Relaxed structures: amorphous SiO2/HfO2 with an oxide layer of 50% Ac and 50% Pm

Each slab has the added oxide between SiO2 below and HfO2 above. Learned potentials melted, quenched and relaxed it. DFT then relaxed only its middle, for up to 12 steps.

A slab (Ac4Hf24O108Pm4Si24), relaxed in r2SCAN:
164
Lattice="10.5 0 0 0 10.5 0 0 0 29" pbc="T T F"
O 4.412 6.795 5.095
O 7.144 5.593 5.196
O 6.762 8.245 5.234
O 9.366 8.758 5.243
O 7.743 0.365 5.428
O 1.712 7.989 5.425
O 1.966 5.513 5.63
Si 6.051 6.814 5.609
O 9.973 4.476 5.677
Si 2.872 6.86 5.815
Si 7.913 9.271 5.823
O 7.751 3.126 5.973
Si 8.308 4.665 5.999
O 5.55 1.588 6.104
Si 0.274 8.526 6.062
Si 7.18 1.645 6.303
Si 0.908 4.649 6.536
O 0.64 10.018 6.554
O 3.124 0.401 6.655
O 1.903 3.441 7.059
Si 4.538 0.977 7.222
O 5.881 6.712 7.221
O 10.245 7.582 7.262
O 8.402 5.485 7.396
O 3.268 7.054 7.393
Si 1.796 0.036 7.525
O 7.734 9.245 7.472
O 4.245 4.676 7.597
O 7.498 1.3 7.881
O 0.429 5.288 7.969
Si 4.544 6.226 7.979
Si 9.655 6.299 8.047
Si 3.195 3.532 8.071
O 5.365 10.351 8.072
O 4.045 2.17 8.18
O 1.057 1.199 8.419
Si 6.973 10.341 8.43
O 2.264 9.379 8.57
O 9.109 6.801 9.439
O 2.79 3.981 9.572
O 4.589 6.362 9.595
Si 0.625 1.118 10.014
Si 2.878 9.756 10.048
O 7.051 10.201 10.007
O 3.813 0.468 10.39
O 9.674 1.446 10.49
O 3.62 8.513 10.742
O 1.284 10.088 10.746
O 1.706 1.964 10.832
O 2.127 6.459 10.815
Si 3.695 6.905 10.847
Si 8.645 6.363 10.905
Si 2.323 3.395 10.978
O 7.672 5.13 11.096
O 8.032 7.703 11.619
O 1.121 4.226 11.661
O 10.046 6.13 11.674
Ac 5.725 0.337 11.856
Si 1.092 5.84 11.905
O 3.592 3.353 12.017
O 6.873 2.431 12.248
O 4.424 6.491 12.215
Pm 5.9 4.538 12.293
O 10.448 8.595 12.438
Si 0.978 9.849 12.449
Pm 9.099 2.39 12.528
Si 8.927 8.245 12.845
O 0.315 0.692 13.012
O 2.284 9.407 13.245
O 8.3 9.65 13.31
O 1.575 6.166 13.398
Si 3.418 3.053 13.681
O 9.207 4.437 13.885
O 4.101 1.638 13.966
O 8.836 7.128 14.023
O 1.904 3.102 14.206
O 4.316 4.33 14.198
O 6.723 5.452 14.382
Ac 3.332 7.534 14.413
Si 8.336 5.653 14.514
O 6.354 10.444 14.557
O 8.794 1.281 14.764
Si 7.964 10.374 14.759
Pm 0.741 4.852 15.232
Ac 0.943 1.012 15.397
O 6.521 2.896 15.784
Hf 5.424 4.523 15.916
Pm 5.102 1.082 15.967
O 8.789 5.651 16.099
O 1.998 6.474 16.128
O 8.4 9.491 16.05
O 3.161 9.959 16.11
O 0.25 3.035 16.382
O 4.493 6.242 16.575
O 4.024 3.175 16.675
Ac 8.542 2.82 17.192
O 9.782 0.631 17.672
O 6.685 4.827 17.73
O 6.999 0.841 17.872
O 1.803 1.147 17.945
Hf 8.195 6.368 17.905
Hf 2.986 6.505 17.9
O 6.922 8.014 17.949
O 1.672 8.2 17.973
Hf 2.894 9.838 18.039
Hf 8.357 9.72 18.074
O 2.175 4.571 18.212
O 9.463 7.892 18.259
O 4.328 0.798 18.401
Hf 3.081 2.707 18.354
O 4.145 8.388 18.583
O 9.554 5.217 18.701
O 9.909 2.765 19.436
O 4.563 6.046 19.402
Hf 0.316 1.032 19.455
Hf 5.957 1.204 19.545
O 4.646 3.001 19.542
Hf 5.765 7.867 19.541
Hf 0.615 4.431 19.57
Hf 5.902 4.576 19.592
Hf 0.469 8.217 19.564
O 9.643 9.859 19.817
O 7.103 2.824 20.009
O 7.154 6.29 19.987
O 1.498 6.393 19.971
O 1.78 9.85 19.976
O 6.745 9.776 19.976
O 1.86 2.732 20.059
O 0.608 1.06 21.664
O 5.854 1.062 21.688
O 0.607 4.559 21.664
O 5.854 4.561 21.687
O 0.607 8.06 21.664
O 5.853 8.06 21.688
O 3.136 1.054 21.873
O 8.381 1.063 21.872
O 3.135 4.556 21.871
O 8.381 4.56 21.872
O 3.136 8.056 21.874
O 8.379 8.061 21.874
Hf 2.022 2.805 22.149
Hf 2.021 6.306 22.149
Hf 7.266 2.811 22.17
Hf 7.266 6.31 22.17
Hf 2.022 9.805 22.152
Hf 7.266 9.812 22.169
Hf 4.602 1.054 23.271
Hf 9.858 1.06 23.252
Hf 4.601 4.555 23.269
Hf 9.858 4.559 23.252
Hf 4.602 8.055 23.271
Hf 9.857 8.059 23.252
O 0.652 2.807 23.62
O 5.897 2.809 23.645
O 0.651 6.31 23.619
O 5.897 6.306 23.644
O 0.649 9.81 23.62
O 5.897 9.809 23.644
O 3.454 2.805 23.687
O 8.712 2.812 23.688
O 3.454 6.304 23.688
O 8.712 6.31 23.686
O 3.453 9.805 23.692
O 8.71 9.813 23.687

A slab (Ac4Hf24O108Pm4Si24), relaxed in r2SCAN:
164
Lattice="10.5 0 0 0 10.5 0 0 0 30" pbc="T T F"
O 4.008 6.889 5.456
O 0.987 2.714 5.594
O 1.86 5.415 5.582
O 1.375 8.033 5.64
O 0.278 0.039 5.786
O 5.607 4.732 5.826
O 6.736 7.254 5.841
O 9.162 8.438 5.994
Si 2.464 6.873 6.053
O 5.872 1.86 6.177
Si 0.933 4.253 6.215
Si 5.41 6.345 6.15
O 9.908 4.815 6.321
Si 0.179 8.973 6.293
Si 1.073 1.298 6.445
O 6.916 9.828 6.439
Si 6.163 3.413 6.643
Si 7.649 8.38 6.631
O 2.594 0.757 6.667
O 7.766 3.491 6.662
Si 6.219 0.589 7.174
Si 8.824 4.387 7.462
O 1.383 4.031 7.745
O 5.21 6.527 7.749
O 2.664 7.051 7.673
O 4.829 0.07 7.87
O 0.377 8.959 7.891
O 0.527 1.597 7.975
Si 3.307 0.58 8.122
O 5.564 3.476 8.144
O 8.032 5.595 8.141
O 7.77 8.082 8.242
O 7.292 1.156 8.286
Si 3.836 6.4 8.6
O 3.392 2.081 8.744
Si 0.557 3.048 8.724
O 9.531 3.603 8.702
O 3.46 4.846 8.722
Si 4.21 3.451 9.008
O 2.446 10.055 9.084
Si 8.083 6.8 9.168
Si 10.292 8.659 9.356
Si 7.893 0.394 9.627
O 9.626 7.176 9.55
O 9.192 9.86 9.636
O 3.935 7.139 10.025
O 1.042 3.124 10.292
O 4.653 3.217 10.523
O 7.192 6.649 10.45
O 6.708 10.296 10.51
O 8.524 1.626 10.566
O 0.861 8.481 10.579
Pm 2.367 1.003 10.929
O 1.23 5.676 11.01
Si 1.301 4.175 11.631
Si 1.037 7.219 11.629
Si 3.975 7.232 11.644
O 0.371 0.812 11.91
Si 9.32 1.153 11.918
Ac 6.074 2.191 11.961
Ac 7.261 8.391 11.985
O 4.16 0.678 12.186
O 4.584 5.859 12.221
O 4.803 8.495 12.227
O 2.502 7.467 12.273
O 2.494 3.398 12.351
O 8.587 10.4 12.639
O 10.451 7.293 12.81
O 0.195 4.325 12.892
O 9.002 2.409 12.952
O 5.54 3.824 13.581
Si 5.217 5.404 13.662
Hf 4.308 9.974 13.759
Si 10.119 3.142 13.913
O 6.431 6.478 13.914
O 2.249 9.745 14.086
O 6.242 9.444 14.311
O 0.76 2.15 14.448
Ac 10.131 10.198 14.525
Pm 3.099 3.157 14.633
O 4.522 1.191 14.792
O 4.055 5.438 14.816
Pm 0.026 6.22 14.826
O 8.884 7.865 15.049
O 9.468 3.976 15.154
Hf 6.947 7.859 15.361
O 8.582 1.198 15.62
Si 2.346 9.112 15.595
O 1.49 7.763 15.799
O 3.92 8.816 15.768
O 1.715 4.829 16.053
O 1.58 10.317 16.467
Ac 6.205 0.742 16.582
O 6.165 6.565 16.712
O 2.619 2.392 16.829
Hf 8.948 2.684 16.849
Pm 3.603 6.464 16.799
O 6.902 8.998 17.032
O 7.061 3.28 17.052
Si 1.79 1.13 17.441
O 0.361 1.922 17.698
Hf 1.354 3.977 17.829
O 9.834 4.362 18.111
O 8.308 1.332 18.317
O 4.62 4.954 18.386
Hf 6.607 7.492 18.382
O 4.65 8.113 18.487
O 5.189 1.864 18.564
O 2.122 5.664 18.647
O 2.517 0.551 18.76
Hf 6.149 3.698 18.785
O 8.549 8.098 18.835
O 7.22 5.62 19.184
O 2.413 3.208 19.507
O 1.55 8.438 19.488
Hf 3.757 1.628 19.93
Hf 10.097 8.442 19.919
Hf 8.942 4.908 19.957
Hf 3.429 4.967 20.021
Hf 3.453 8.565 20.015
Hf 9.011 1.654 20.085
O 7.637 3.245 20.096
O 10.123 3.236 20.539
O 4.442 10.262 20.545
O 9.916 10.362 20.533
O 4.777 3.406 20.561
O 10.017 6.548 20.574
O 4.271 6.771 20.609
O 3.432 1.504 22.199
O 8.683 1.508 22.188
O 3.432 5.004 22.199
O 8.686 5.01 22.185
O 3.429 8.511 22.2
O 8.682 8.518 22.185
O 0.714 1.509 22.39
O 5.96 1.506 22.393
O 0.715 5.006 22.387
O 5.96 5.009 22.385
O 0.712 8.51 22.392
O 5.958 8.509 22.386
Hf 4.847 3.257 22.679
Hf 10.1 3.257 22.67
Hf 4.846 6.758 22.68
Hf 10.102 6.758 22.668
Hf 4.844 10.258 22.682
Hf 10.098 10.261 22.672
Hf 2.184 1.505 23.785
Hf 7.438 1.507 23.775
Hf 2.183 5.003 23.783
Hf 7.437 5.009 23.77
Hf 2.182 8.507 23.786
Hf 7.435 8.509 23.771
O 8.731 3.259 24.141
O 8.733 6.761 24.138
O 8.732 10.261 24.148
O 1.036 3.258 24.206
O 3.481 3.253 24.155
O 6.291 3.261 24.201
O 1.039 6.755 24.201
O 3.481 6.756 24.155
O 6.292 6.76 24.199
O 1.036 10.259 24.206
O 3.48 10.256 24.16
O 6.29 10.256 24.204

A slab (Ac4Hf24O108Pm4Si24), relaxed in r2SCAN:
164
Lattice="10.5 0 0 0 10.5 0 0 0 30" pbc="T T F"
O 7.545 0.778 5.42
O 10.329 0.141 5.536
O 1.851 8.677 5.648
O 4.796 1.503 5.764
O 2.276 0.732 5.914
O 6.737 3.185 5.932
O 2.401 5.958 5.866
Si 8.825 0.057 6.148
O 4.416 7.71 6.149
O 8.548 8.969 6.143
Si 6.364 1.635 6.177
Si 1.202 10.078 6.241
O 6.147 5.694 6.344
Si 2.773 7.508 6.301
O 2.776 3.269 6.424
Si 3.366 1.736 6.531
Si 2.027 4.667 6.834
O 0.393 4.509 6.88
Si 6.69 4.343 7.044
O 9.346 6.672 7.085
Si 5.548 6.995 7.105
Si 8.456 7.984 7.409
O 8.212 4.478 7.587
O 6.854 7.806 7.617
O 8.913 0.657 7.681
Si 9.656 5.201 7.696
O 6.475 1.238 7.759
O 0.888 9.844 7.832
O 2.497 7.604 7.901
O 3.584 1.217 8.046
O 5.593 3.934 8.187
O 2.55 5.073 8.322
O 4.798 6.534 8.466
Si 7.773 1.135 8.743
O 9.142 8.653 8.714
Si 3.217 6.475 8.812
Si 0.05 9.358 9.134
O 10.115 5.268 9.243
O 8.367 2.552 9.279
Si 3.767 0.971 9.657
Si 5.409 3.488 9.773
O 0.944 8.304 9.844
O 7.584 0.181 10.02
O 5.079 1.925 9.994
O 10.143 0.045 10.204
O 3.973 9.935 10.244
O 2.867 6.761 10.341
O 4.231 4.361 10.44
O 2.478 1.492 10.496
O 6.765 3.881 10.701
Si 8.26 3.167 10.767
Si 0.17 5.035 10.758
O 1.574 4.259 11.01
Si 1.584 7.509 11.045
Si 8.811 0.297 11.123
O 9.365 4.213 11.352
O 0.422 6.463 11.47
O 8.56 1.862 11.714
Si 3.099 4.31 11.681
Si 3.678 9.38 11.805
Pm 5.934 6.3 12.104
O 2.174 8.6 12.07
Si 2.383 1.538 12.162
O 4.588 8.191 12.339
O 8.806 9.87 12.406
O 3.248 2.91 12.506
O 3.387 0.278 12.648
O 3.557 5.544 12.562
O 0.941 1.542 12.786
O 6.257 10.401 12.808
O 7.288 7.815 12.867
Si 7.429 9.368 13.227
O 6.271 4.982 13.754
Ac 9.617 2.551 14.137
O 1.113 6.562 14.117
Pm 3.223 7.03 14.287
Pm 5.221 0.536 14.693
O 9.384 4.964 14.704
O 1.271 3.944 14.829
O 7.637 9.698 14.824
Si 0.421 5.376 14.942
O 4.128 9.117 15.155
O 3.129 1.498 15.424
O 4.033 5.092 15.358
O 6.95 2.774 15.646
Hf 6.046 4.646 15.64
O 9.999 0.941 15.78
Hf 2.989 3.399 15.846
Ac 1.69 9.963 16.235
O 6.709 6.332 16.431
O 9.841 8.799 16.405
O 0.479 5.827 16.506
Hf 8.532 10.283 16.583
O 2.648 7.474 16.718
O 6.268 0.283 16.77
Pm 8.939 6.866 16.993
O 4.78 3.277 17.073
Ac 5.146 8.246 17.158
Hf 6.604 2.097 17.616
O 2.2 3.712 17.631
Hf 1.921 6.085 17.932
O 8.429 1.366 18.033
O 7.603 8.727 18.001
O 3.579 9.849 18.119
O 7.271 4.05 18.245
O 0.538 0.062 18.42
O 3.862 5.593 18.494
O 0.246 7.495 18.668
O 0.332 4.9 18.822
Ac 0.192 2.468 19.121
Hf 3.818 3.325 19.056
O 5.204 1.752 19.192
O 2.611 1.76 19.494
O 8.521 6.625 19.605
Hf 0.51 9.164 19.695
Hf 3.911 0.209 19.786
O 5.94 6.795 19.846
Hf 7.225 5.016 19.873
Hf 7.322 8.391 19.923
O 2.048 6.749 20.042
Hf 10.438 6.029 20.244
O 5.356 4.334 20.445
Hf 3.925 6.106 20.403
O 5.635 9.474 20.381
O 2.595 4.293 20.476
O 9.143 9.257 20.475
O 2.259 9.569 20.54
O 9.112 4.318 20.552
O 0.397 2.635 22.115
O 3.898 2.635 22.112
O 7.4 2.637 22.11
O 0.39 7.887 22.108
O 3.899 7.885 22.108
O 7.409 7.887 22.108
O 0.396 5.161 22.304
O 3.897 5.16 22.304
O 7.398 5.163 22.299
O 0.397 10.414 22.302
O 3.898 10.411 22.303
O 7.4 10.414 22.299
Hf 2.145 4.046 22.597
Hf 5.648 4.047 22.594
Hf 9.146 4.044 22.595
Hf 2.145 9.3 22.591
Hf 5.651 9.298 22.589
Hf 9.148 9.295 22.593
Hf 0.397 1.38 23.697
Hf 3.898 1.382 23.694
Hf 7.4 1.38 23.693
Hf 0.394 6.634 23.692
Hf 3.898 6.633 23.691
Hf 7.399 6.633 23.69
O 2.147 0.234 24.118
O 5.649 0.233 24.117
O 9.148 0.23 24.12
O 2.148 2.675 24.07
O 5.649 2.675 24.065
O 9.144 2.673 24.069
O 2.146 5.486 24.119
O 5.648 5.485 24.118
O 9.145 5.481 24.12
O 2.144 7.926 24.059
O 5.65 7.925 24.059
O 9.148 7.924 24.07

A slab (Ac4Hf24O108Pm4Si24), relaxed in r2SCAN:
164
Lattice="10.5 0 0 0 10.5 0 0 0 30" pbc="T T F"
O 3.939 5.173 5.492
O 6.318 6.711 5.47
O 8.316 8.392 5.648
O 1.421 1.264 5.723
O 9.181 1.003 5.79
O 1.202 4.577 5.788
O 3.978 0.631 5.924
O 0.269 9.429 5.924
O 8.992 4.563 5.986
O 10.44 6.802 5.996
O 5.67 9.144 5.956
O 6.534 1.057 6.148
Si 5.37 5.598 6.161
Si 6.825 8.054 6.231
Si 0.126 0.5 6.307
O 6.305 4.277 6.318
Si 2.709 4.539 6.38
Si 9.786 8.22 6.354
Si 10.389 5.257 6.469
Si 5.329 0.082 6.599
Si 2.78 1.459 6.593
O 3.137 3.019 6.677
Si 7.97 1.132 6.871
Si 7.769 4.099 6.976
O 8.038 2.604 7.506
O 4.993 6.322 7.562
O 2.613 5.385 7.764
O 0.086 0.824 7.919
O 7.034 8.044 7.86
O 9.595 8.329 7.97
O 8.042 10.459 7.983
O 2.591 0.856 8.094
O 10.423 5.112 8.103
O 5.168 0.045 8.222
O 7.86 4.992 8.326
Si 8.206 8.943 8.548
Si 3.793 6.082 8.605
Si 1.27 0.757 9.02
Si 9.235 4.966 9.195
O 3.142 7.427 9.339
O 1.426 9.654 9.386
O 5.261 2.439 9.494
Si 5.147 0.802 9.652
O 4.285 5.007 9.687
O 0.541 7.314 9.861
Si 1.86 8.238 9.999
O 9.69 3.71 10.07
O 8.554 8.704 10.126
O 8.861 6.114 10.263
O 6.448 0.191 10.443
O 1.424 1.53 10.429
Si 4.668 3.65 10.434
O 3.845 0.528 10.572
Si 9.591 7.489 10.573
O 8.623 1.644 10.949
O 3.407 3.045 11.247
Si 2.798 1.523 11.392
Si 9.412 2.983 11.482
O 5.783 4.129 11.497
Si 7.429 0.78 11.576
O 1.954 8.484 11.633
O 9.94 7.587 12.158
O 8.214 3.787 12.364
O 6.472 1.773 12.507
O 0.052 2.856 12.546
O 8.133 10.197 12.53
Si 6.668 3.433 12.635
Si 0.811 8.215 12.781
O 2.859 1.14 12.947
O 0.191 9.585 13.469
Si 9.142 10.103 13.789
O 1.59 7.462 13.96
O 6.172 3.686 14.126
Pm 4.498 1.892 14.407
O 9.513 5.69 14.645
O 9.406 0.873 14.713
Ac 9.537 3.284 14.771
O 8.356 9.084 14.787
O 6.377 7.126 15.005
Pm 2.998 9.059 15.035
O 4.869 10.297 15.205
Hf 8.426 7.137 15.287
O 4.043 3.406 15.941
Pm 1.015 6.119 15.883
O 0.899 3.832 16.122
Ac 5.789 5.071 16.281
O 10.092 7.787 16.308
Pm 6.334 9.13 16.463
O 2.262 0.021 16.558
O 2.842 7.466 16.599
O 7.842 3.746 16.69
Ac 10.237 10.113 16.784
O 7.576 6.962 17.126
O 7.822 0.145 17.186
Ac 2.531 3.431 17.836
O 1.418 5.719 18.252
O 4.259 1.532 18.421
O 4.133 5.594 18.433
O 4.248 8.837 18.446
Hf 2.972 10.483 18.45
O 9.421 1.836 18.59
Hf 8.212 3.611 18.584
O 9.292 5.409 18.7
Hf 2.754 7.167 18.706
O 9.279 8.843 18.808
O 6.822 8.901 18.789
O 1.563 9.003 18.857
O 6.725 4.962 18.988
O 1.507 1.197 19.077
Hf 7.983 7.073 19.053
Hf 7.934 0.223 19.163
O 6.928 2.142 19.275
O 1.287 3.668 20.092
Hf 0.242 5.363 20.095
Hf 5.197 1.711 20.18
Hf 0.108 2.025 20.228
Hf 5.186 5.439 20.153
Hf 5.368 8.83 20.203
Hf 0.133 8.678 20.254
O 1.356 7.04 20.388
O 6.491 7.064 20.43
O 3.908 0.016 20.6
O 6.464 0.066 20.568
O 4.39 3.575 20.601
O 9.256 3.606 20.639
O 3.97 7.15 20.579
O 9.532 0.121 20.652
O 9.326 7.094 20.69
O 5.221 1.836 22.323
O 10.471 1.835 22.321
O 5.221 5.341 22.323
O 10.471 5.344 22.319
O 5.222 8.842 22.323
O 10.473 8.842 22.32
O 2.694 1.845 22.517
O 7.943 1.846 22.517
O 2.694 5.344 22.518
O 7.942 5.345 22.515
O 2.694 8.844 22.516
O 7.945 8.843 22.516
Hf 3.809 0.094 22.806
Hf 9.059 0.095 22.804
Hf 3.808 3.595 22.81
Hf 9.057 3.596 22.806
Hf 3.809 7.096 22.807
Hf 9.059 7.095 22.804
Hf 1.223 1.842 23.906
Hf 6.474 1.842 23.907
Hf 1.222 5.343 23.905
Hf 6.474 5.344 23.908
Hf 1.223 8.843 23.905
Hf 6.475 8.843 23.907
O 2.371 0.094 24.33
O 5.181 0.095 24.279
O 7.622 0.093 24.33
O 10.43 0.094 24.277
O 2.371 3.593 24.333
O 5.181 3.593 24.281
O 7.622 3.595 24.333
O 10.431 3.596 24.275
O 2.371 7.093 24.331
O 5.181 7.098 24.279
O 7.622 7.092 24.331
O 10.43 7.096 24.277

A slab (Ac4Hf24O108Pm4Si24), relaxed in r2SCAN:
164
Lattice="10.5 0 0 0 10.5 0 0 0 30" pbc="T T F"
O 1.486 5.811 5.33
O 1.448 0.438 5.624
O 2.027 2.975 5.586
O 0.643 8.482 5.686
O 9.312 0.175 6.005
O 3.98 1.221 6.001
Si 1.259 4.335 6.043
O 10.128 4.132 6.083
O 6.756 0.891 6.167
Si 1.515 7.2 6.239
O 5.111 9.277 6.248
Si 0.287 9.986 6.246
Si 2.407 1.551 6.32
O 3.102 7.544 6.453
Si 5.26 0.381 6.572
Si 8.188 0.898 6.979
Si 4.492 8.036 7.131
O 8.543 2.497 7.306
Si 9.067 4.085 7.338
O 7.865 5.227 7.26
O 5.612 6.841 7.327
O 1.867 4.511 7.546
O 0.76 6.857 7.645
O 0.387 9.993 7.869
O 2.063 1.444 7.95
Si 6.961 6.324 8.125
O 5.217 0.581 8.173
O 8.077 10.421 8.324
Si 0.943 5.465 8.466
O 10.018 4.666 8.589
O 7.754 7.709 8.558
O 4.125 8.691 8.588
Si 0.948 0.635 8.87
Si 7.772 9.186 9.33
Si 4.861 9.972 9.281
O 10.447 1.765 9.499
O 6.38 5.63 9.484
O 1.656 5.561 9.873
O 6.27 9.422 9.902
O 1.454 10.216 10.094
O 8.849 9.338 10.544
O 3.949 10.487 10.479
Si 10.22 2.368 10.99
Si 6.072 5.488 11.066
Si 2.624 9.793 11.125
O 8.935 3.373 11.267
Si 1.233 5.008 11.326
O 0.99 3.357 11.401
O 5.731 3.955 11.411
O 2.823 8.197 11.351
O 10.259 5.66 11.6
O 4.925 6.495 11.66
O 7.578 5.781 11.774
O 9.9 1.058 11.947
Si 9.325 9.918 12.027
Si 8.933 4.833 12.059
O 2.433 5.593 12.221
Si 3.428 6.946 12.29
O 2.294 0.171 12.47
O 3.976 2.444 12.593
Si 5.464 3.11 12.79
O 10.323 8.915 12.762
O 7.988 10.039 12.938
O 6.617 2.045 13.143
Si 3.481 1.026 13.22
O 4.688 0.01 13.282
O 9.007 4.64 13.632
O 3.322 7.42 13.79
Pm 7.932 7.402 13.775
O 5.409 4.209 14.002
Pm 8.896 2.252 14.117
Hf 6.438 0.086 14.234
Pm 1.406 8.544 14.602
O 6.375 8.664 14.574
O 2.865 1.384 14.704
Si 6.281 4.485 15.389
O 6.763 6.029 15.379
O 9.384 7.341 15.384
O 7.788 0.92 15.454
O 7.612 3.563 15.552
O 0.017 10.242 15.619
O 10.404 2.785 15.764
O 3.178 9.428 15.82
Si 3.457 0.484 15.986
O 5.066 0.749 15.965
Ac 2.898 4.032 16.423
Pm 9.35 5.016 16.486
O 5.34 3.995 16.607
Ac 5.17 7.814 16.555
O 3.305 6.3 16.692
O 0.951 8.01 16.797
Hf 9.519 8.831 16.825
Hf 0.38 1.268 16.969
O 2.443 1.069 17.182
O 0.937 5.175 17.241
O 7.54 9.233 17.173
Ac 6.775 1.961 17.435
Hf 1.927 6.878 18.079
O 9.799 10.431 18.139
O 8.192 4.248 18.276
O 10.385 2.335 18.578
O 9.193 7.701 18.594
O 3.616 8.066 18.7
O 3.241 4.114 18.784
O 6.209 7.588 18.785
O 4.558 0.454 18.881
Hf 7.595 8.991 19.171
Hf 2.679 10.002 19.343
O 7.485 0.584 19.43
O 1.227 8.561 19.412
O 1.001 6.034 19.761
O 1.286 0.741 20.04
Hf 9.766 0.814 20.048
O 6.2 2.812 19.979
Ac 1.187 3.682 20.191
Hf 7.782 4.327 20.158
Hf 4.596 4.157 20.276
O 6.162 5.478 20.251
Hf 10.265 7.487 20.333
Hf 4.902 7.605 20.298
Hf 5.619 0.746 20.471
O 6.2 9.276 20.671
O 9.13 9.355 20.72
O 8.991 2.571 20.823
O 8.94 5.888 20.833
O 3.659 2.458 20.913
O 3.701 5.961 20.857
O 3.667 9.406 20.904
O 4.973 0.672 22.486
O 10.22 0.681 22.474
O 4.977 4.174 22.484
O 10.222 4.178 22.478
O 4.978 7.666 22.489
O 10.225 7.675 22.479
O 2.446 0.667 22.67
O 7.693 0.682 22.678
O 2.447 4.166 22.672
O 7.695 4.184 22.683
O 2.451 7.665 22.677
O 7.695 7.678 22.681
Hf 3.563 2.418 22.964
Hf 8.809 2.431 22.963
Hf 3.565 5.915 22.967
Hf 8.81 5.93 22.967
Hf 3.563 9.418 22.969
Hf 8.808 9.431 22.961
Hf 0.973 0.669 24.058
Hf 6.225 0.676 24.072
Hf 0.974 4.167 24.062
Hf 6.224 4.177 24.074
Hf 0.975 7.667 24.063
Hf 6.226 7.674 24.076
O 4.93 2.426 24.441
O 10.181 2.426 24.434
O 4.927 5.918 24.449
O 10.179 5.925 24.44
O 4.927 9.424 24.448
O 10.178 9.43 24.432
O 2.122 2.415 24.485
O 7.373 2.428 24.494
O 2.12 5.914 24.486
O 7.372 5.93 24.5
O 2.118 9.417 24.486
O 7.37 9.428 24.491

A slab (Ac4Hf24O108Pm4Si24), relaxed in r2SCAN:
164
Lattice="10.5 0 0 0 10.5 0 0 0 30" pbc="T T F"
O 1.109 0.936 5.435
O 3.78 10.468 5.356
O 9.047 0.356 5.646
O 6.567 9.819 5.615
O 8.426 7.992 5.773
Si 2.573 0.771 6.116
Si 8.095 9.594 6.147
Si 10.237 1.318 6.27
O 10.096 2.97 6.28
O 6.473 6.124 6.272
Si 5.128 10.182 6.28
O 3.135 2.263 6.454
O 8.878 5.301 6.519
Si 7.968 6.648 6.629
O 5.051 3.951 6.8
O 5.435 1.147 6.962
Si 9.962 4.317 7.242
O 4.681 8.892 7.165
Si 4.541 2.48 7.25
Si 5.628 5.337 7.423
O 0.673 5.413 7.522
O 2.347 10.496 7.551
O 10.433 0.871 7.825
O 8.275 9.634 7.76
O 2.32 7.533 7.94
O 4.578 6.407 8.03
O 7.896 7.128 8.198
Si 3.906 7.888 8.179
Si 0.96 6.769 8.416
O 10.276 7.886 8.403
O 6.603 4.826 8.621
Si 1.273 0.52 8.656
O 9.624 3.639 8.689
Si 8.754 8.41 8.712
O 4.354 2.448 8.857
O 1.25 1.792 9.609
Si 0.468 3.217 9.736
O 4.306 8.379 9.702
O 1.263 9.761 9.664
O 2.022 3.946 9.786
Si 3.547 3.28 10.046
O 0.926 6.2 9.954
Si 6.33 4.479 10.159
O 8.432 8.877 10.211
O 7.152 3.087 10.279
O 4.657 4.481 10.362
O 6.096 10.091 10.795
O 8.401 0.938 10.975
O 9.944 3.127 11.011
Si 4.664 9.306 11.053
Si 8.366 2.533 11.189
Si 1.778 9.508 11.192
Si 7.69 9.972 11.197
O 6.794 5.524 11.285
O 3.276 10.171 11.254
O 3.56 2.394 11.379
Si 1.062 6.616 11.517
O 2.063 7.89 11.476
O 10.1 6.95 12.12
O 0.565 9.925 12.143
O 4.888 8.521 12.434
O 1.79 5.453 12.455
Ac 4.649 6.16 12.599
O 8.059 3.05 12.677
O 8.057 9.536 12.705
Pm 8.484 5.396 12.907
Si 3.626 2.64 12.987
O 2.013 2.897 13.437
O 4.331 4.007 13.436
Hf 9.932 8.755 13.394
Si 1.367 4.392 13.716
O 10.269 4.266 13.806
O 4.235 1.458 13.863
O 6.619 6.368 14.039
Pm 9.149 1.804 14.277
O 1.149 8.319 14.287
O 8.977 7.216 14.636
O 9.974 10.242 14.775
Ac 5.298 10.206 15.097
O 7.217 1.513 15.188
O 1.917 4.84 15.172
Si 7.568 6.662 15.333
O 2.784 0.187 15.695
Hf 1.188 9.635 15.747
O 8.024 5.196 15.89
Ac 3.177 2.673 16.18
O 9.555 2.938 16.245
O 7.017 7.695 16.429
Ac 0.101 5.722 16.629
Pm 6.989 3.16 16.705
O 4.931 4.146 16.924
O 1.344 8.04 16.912
O 4.386 8.199 16.909
O 5.202 1.134 17.048
O 0.178 0.67 17.297
Si 10.244 2.267 17.526
O 0.981 3.17 18.004
Hf 5.93 7.545 18.147
Hf 2.888 7.83 18.184
O 9.034 2.044 18.648
O 1.659 6.135 18.64
O 3.657 2.56 18.654
O 6.741 5.615 18.658
O 4.332 6.441 18.743
O 3.047 9.847 18.74
O 8.254 9.403 18.787
Hf 4.703 0.711 18.928
Hf 4.886 4.461 18.922
O 9.626 6.033 18.943
O 6.445 3.114 19.034
O 5.6 9.358 19.02
Hf 9.892 10.422 19.071
O 0.583 8.821 19.382
O 0.885 0.829 20.148
Hf 8.047 6.038 20.137
Hf 0.622 6.927 20.128
Pm 2.1 2.792 20.21
O 6.305 0.882 20.256
Hf 7.76 2.353 20.284
O 6.691 7.558 20.263
Hf 7.139 9.509 20.411
Hf 2.128 9.812 20.528
O 2.517 7.801 20.575
O 3.863 4.222 20.694
O 8.8 0.576 20.755
O 3.55 0.792 20.776
O 8.591 4.162 20.766
O 9.26 7.627 20.828
O 0.198 2.491 22.352
O 5.451 2.492 22.358
O 0.201 5.987 22.35
O 5.45 5.993 22.358
O 0.2 9.489 22.352
O 5.454 9.488 22.356
O 8.171 2.492 22.545
O 8.173 5.995 22.545
O 8.175 9.492 22.546
O 2.925 2.494 22.554
O 2.924 5.995 22.552
O 2.923 9.496 22.554
Hf 4.039 0.744 22.845
Hf 9.288 0.744 22.834
Hf 4.04 4.246 22.843
Hf 9.288 4.243 22.832
Hf 4.037 7.746 22.844
Hf 9.29 7.743 22.833
Hf 1.452 2.493 23.938
Hf 6.705 2.491 23.94
Hf 1.451 5.991 23.938
Hf 6.707 5.993 23.939
Hf 1.45 9.492 23.939
Hf 6.707 9.49 23.94
O 0.159 0.743 24.307
O 5.413 0.742 24.314
O 0.158 4.244 24.306
O 5.412 4.246 24.315
O 0.158 7.743 24.307
O 5.411 7.748 24.314
O 2.599 0.744 24.369
O 7.854 0.742 24.361
O 2.6 4.243 24.366
O 7.852 4.243 24.358
O 2.597 7.743 24.367
O 7.855 7.741 24.363
